Relaxed surfaces of RaNiO3 (P63/mmc)

Miller indices refer to the conventional cell with roughly a = 5.8 Å, c = 4.8 Å. A slab's termination, or an adsorbate's site, needn't be the most stable one. Unless it was free, the lattice is the bulk crystal's, which may come from another functional.

A (11-21) slab (10 Ni, 30 O and 10 Ra atoms), relaxed in r2SCAN+U with the first 17 atoms held:
50
Lattice="7.5305 0 0 0.8299 7.4846 0 0 0 28.1572" pbc="T T F"
O 1.596 2.393 11.859
Ni 0.83 0.743 12.304
O 0.894 6.577 12.75
O 2.555 0.358 12.925
Ra 6.893 3.923 12.925
O 4.086 2.694 13.101
Ni 2.362 2.114 13.546
O 0.637 1.535 13.991
Ra 5.361 0.305 14.166
O 2.169 3.871 14.166
O 4.659 5.136 14.342
Ni 3.893 3.486 14.787
O 3.127 1.835 15.232
O 5.618 3.1 15.408
Ra 2.426 6.666 15.408
O 7.15 5.436 15.583
Ni 5.425 4.857 16.028
O 5.006 2.328 8.197
O 6.305 4.63 8.211
Ra 1.689 5.815 8.296
Ni 4.582 3.955 8.679
O 2.799 3.581 8.985
O 4.331 5.855 9.174
Ra 7.479 2.377 9.284
O 6.921 7.12 9.381
Ni 6.073 5.514 9.798
Ra 3.802 1.141 10.302
O 5.315 3.865 10.321
O 7.814 5.092 10.456
O 1.851 7.428 10.584
Ni 7.639 6.858 11.066
O 5.913 6.326 11.517
O 6.639 1.14 11.672
Ra 3.165 5.054 11.746
O 3.696 4.272 16.485
Ra 0.92 3.139 16.7
O 5.241 6.604 16.704
O 6.948 0.362 16.833
Ni 6.986 6.202 17.304
O 6.16 4.561 17.702
Ra 4.771 1.833 17.815
O 1.217 5.826 17.884
O 2.018 0.736 18.071
Ni 0.191 0.087 18.53
O 6.852 7.022 18.941
O 7.578 1.848 19.092
Ra 3.719 5.548 19.059
O 2.796 2.966 19.433
Ni 1.732 1.612 19.599
O 1.936 7.483 20.153

A (20-21) slab (20 Ni, 60 O and 20 Ra atoms), relaxed in r2SCAN+U:
100
Lattice="11.2212 0 0 -2.9978 11.2057 0 0 0 27.0477" pbc="T T F"
O 6.242 10.146 8.136
Ni 7.64 11.061 8.322
O 7.353 4.996 8.65
O 0.247 1.321 8.863
O 2.934 2.023 8.925
O 0.541 10.886 8.934
Ni 1.914 0.506 9.002
Ra 8.835 2.935 8.956
Ra 7.54 7.607 8.98
O -2.17 10.198 8.96
O 2.179 5.349 9.109
O 1.575 7.693 9.122
Ra 4.888 4.321 9.162
Ra 3.575 9.89 9.241
Ni 0.47 6.152 9.332
O 5.675 1.49 9.385
O -0.412 4.596 9.435
O -1.054 7.075 9.44
O 4.336 7.153 9.513
Ni 4.012 1.054 10.072
Ni 2.665 6.719 10.232
O 2.25 0.601 10.769
Ra 1.521 3.404 11.005
O 1.004 6.279 11.036
Ra 0.055 9.029 11.037
O 7.773 0.771 11.11
Ni 6.085 1.598 11.195
O 7.124 3.16 11.154
O 5.794 8.84 11.243
O 5.055 0.03 11.272
O 4.412 2.447 11.282
O 6.44 6.454 11.295
Ni 4.75 7.276 11.327
O 3.739 5.704 11.424
O 3.095 8.141 11.413
O 9.81 2.601 11.63
Ra 9.303 5.524 11.609
Ra 7.723 11.061 11.574
O 8.466 8.296 11.762
Ni 8.135 2.143 12.341
Ni 6.791 7.845 12.475
O 6.464 1.693 13.037
O 5.123 7.393 13.17
Ra 5.645 4.505 13.278
Ra 4.153 10.113 13.329
O 0.654 1.849 13.375
O 0.012 4.257 13.366
O 9.175 1.129 13.549
Ni 10.201 2.699 13.46
O 8.526 3.533 13.549
O -0.687 7.57 13.499
O -1.336 9.974 13.499
Ni 8.859 8.404 13.587
Ra 3.685 0.99 13.719
O 7.827 6.846 13.682
O 7.184 9.254 13.673
Ra 2.194 6.598 13.77
O 2.715 3.71 13.877
O 1.374 9.41 14.01
Ni 1.047 3.258 14.573
Ni -0.297 8.959 14.706
O -0.628 2.807 15.286
Ra -1.465 5.579 15.439
O -1.971 8.502 15.418
Ra 0.115 0.042 15.474
O 4.744 2.962 15.635
O 4.099 5.399 15.624
Ni 3.088 3.827 15.72
O 2.045 2.262 15.805
O 1.398 4.648 15.753
O 3.426 8.656 15.766
O 2.784 11.073 15.776
O 0.715 7.943 15.894
Ni 1.754 9.505 15.852
O 0.066 10.331 15.938
Ra 7.784 2.074 16.011
O 6.834 4.824 16.012
Ra 6.317 7.699 16.043
O 5.589 10.501 16.279
Ni 5.174 4.384 16.816
Ni 3.826 10.049 16.976
O 3.502 3.95 17.535
O 8.893 4.028 17.608
O 8.251 6.506 17.613
Ni 7.369 4.95 17.716
O 2.163 9.613 17.663
Ra 4.264 1.212 17.807
O 6.263 3.41 17.925
O 5.659 5.754 17.939
Ra 2.951 6.781 17.885
Ni 5.924 10.597 18.046
O 7.297 0.217 18.114
O 10.009 0.904 18.087
Ra 0.298 3.496 18.068
Ra -0.997 8.168 18.092
O 4.904 9.079 18.123
O 7.591 9.782 18.185
O 0.486 6.107 18.398
Ni 0.198 0.042 18.726
O 1.597 0.956 18.911

A (11-23) slab (16 Ni, 48 O and 16 Ra atoms), relaxed in r2SCAN+U with the first 30 atoms held:
80
Lattice="10.0457 0 0 5.0228 9.9376 0 0 0 26.8815" pbc="T T F"
Ni 10.046 9.72 11.464
O 9.327 1.812 11.715
O 3.585 6.601 11.814
Ra 8.371 6.601 11.814
O 4.304 1.453 11.913
Ni 10.046 3.482 12.165
O 5.742 5.511 12.416
Ra 1.674 0.363 12.515
O 6.46 0.363 12.515
O 10.764 5.152 12.614
Ni 5.023 7.182 12.866
O 9.327 9.211 13.117
Ra 3.349 4.062 13.216
O 8.608 4.062 13.216
O 14.35 8.852 13.315
Ni 5.023 0.943 13.566
O 10.764 2.973 13.818
O 6.46 7.762 13.917
Ra 11.72 7.762 13.917
O 5.742 2.614 14.016
Ni 10.046 4.643 14.267
O 4.304 6.672 14.518
O 3.585 1.524 14.618
Ra 8.371 1.524 14.618
O 9.327 6.313 14.717
Ni 5.023 8.342 14.968
O 5.742 0.434 15.219
Ra 6.697 5.223 15.318
O 11.483 5.223 15.318
O 0.719 0.075 15.417
O 4.297 3.746 7.603
Ni 9.932 1.462 7.963
O 10.906 2.908 8.366
Ni 4.965 4.855 8.639
Ra 6.872 7.897 8.646
O 11.634 8.021 8.57
O 8.519 1.739 9.04
O 9.275 6.963 9.019
O 4.376 6.519 9.056
O 0.7 0.568 9.23
Ra 3.352 1.839 9.3
Ra 11.523 5.478 9.405
Ni 10.172 8.463 9.406
O 6.416 5.428 9.654
O 5.748 0.304 9.841
Ni 10.032 2.356 10.035
O 4.285 4.332 10.234
O 8.574 9.175 10.367
Ra 13.302 9.178 10.406
O 9.348 3.974 10.522
Ni 5.009 6.015 10.763
O 11.497 2.89 11.098
O 10.742 8.049 11.055
Ra 6.786 2.906 11.161
O 5.743 7.669 11.16
Ni 5.037 2.082 15.682
O 9.332 4.148 15.923
O 13.602 8.905 15.961
O 4.335 3.758 16.079
Ra 8.228 8.903 16.124
Ni 10.064 5.789 16.378
O 5.706 7.819 16.585
O 6.474 2.636 16.743
Ra 1.722 2.603 16.81
O 10.795 7.439 16.935
Ni 4.974 9.564 17.185
O 4.31 1.583 17.299
O 9.184 1.308 17.389
O 8.673 6.317 17.51
Ni 4.93 3.361 17.721
O 1.483 0.146 17.845
Ra 3.634 6.388 17.774
Ra 6.764 0.019 17.855
O 10.711 5.221 18.047
O 5.878 4.812 18.076
Ra 8.32 3.688 18.419
Ni 10.137 6.878 18.525
O 14.142 8.869 18.539
O 3.503 3.81 18.587
O 10.823 7.978 19.546

A (11-23) slab (16 Ni, 48 O and 16 Ra atoms), relaxed in r2SCAN+U with the first 30 atoms held:
80
Lattice="10.0457 0 0 5.0228 9.9376 0 0 0 26.8815" pbc="T T F"
Ni 10.046 9.72 11.464
O 9.327 1.812 11.715
O 3.585 6.601 11.814
Ra 8.371 6.601 11.814
O 4.304 1.453 11.913
Ni 10.046 3.482 12.165
O 5.742 5.511 12.416
Ra 1.674 0.363 12.515
O 6.46 0.363 12.515
O 10.764 5.152 12.614
Ni 5.023 7.182 12.866
O 9.327 9.211 13.117
Ra 3.349 4.062 13.216
O 8.608 4.062 13.216
O 14.35 8.852 13.315
Ni 5.023 0.943 13.566
O 10.764 2.973 13.818
O 6.46 7.762 13.917
Ra 11.72 7.762 13.917
O 5.742 2.614 14.016
Ni 10.046 4.643 14.267
O 4.304 6.672 14.518
O 3.585 1.524 14.618
Ra 8.371 1.524 14.618
O 9.327 6.313 14.717
Ni 5.023 8.342 14.968
O 5.742 0.434 15.219
Ra 6.697 5.223 15.318
O 11.483 5.223 15.318
O 0.719 0.075 15.417
O 3.969 3.932 7.643
Ni 9.903 1.434 7.968
O 10.864 2.877 8.358
Ra 6.864 7.859 8.648
O 11.631 8.025 8.565
Ni 4.917 4.858 8.653
O 8.501 1.738 9.047
O 9.281 6.959 9.015
O 4.348 6.532 9.074
O 0.689 0.545 9.219
Ra 3.344 1.849 9.294
Ra 11.548 5.461 9.311
Ni 10.17 8.461 9.406
O 6.41 5.416 9.654
O 5.744 0.305 9.839
Ni 10.018 2.35 10.039
O 4.286 4.319 10.276
O 8.574 9.173 10.367
Ra 13.298 9.158 10.418
O 9.35 3.971 10.52
Ni 5.008 6.011 10.764
O 11.487 2.882 11.084
O 10.741 8.052 11.054
Ra 6.774 2.922 11.173
O 5.744 7.671 11.162
Ni 5.038 2.082 15.681
O 9.332 4.149 15.926
O 13.598 8.903 15.961
O 4.334 3.758 16.079
Ra 8.228 8.907 16.124
Ni 10.066 5.79 16.378
O 5.705 7.829 16.592
O 6.474 2.64 16.744
Ra 1.723 2.593 16.816
O 10.798 7.441 16.933
Ni 4.98 9.567 17.167
O 4.313 1.587 17.301
O 9.193 1.316 17.379
O 8.675 6.321 17.512
Ni 4.929 3.364 17.72
Ra 3.641 6.403 17.795
Ra 6.774 0.021 17.855
O 1.485 0.137 17.87
O 10.715 5.224 18.048
O 5.88 4.813 18.077
Ra 8.323 3.696 18.422
Ni 10.142 6.88 18.523
O 14.142 8.898 18.549
O 3.502 3.812 18.586
O 10.843 7.973 19.542
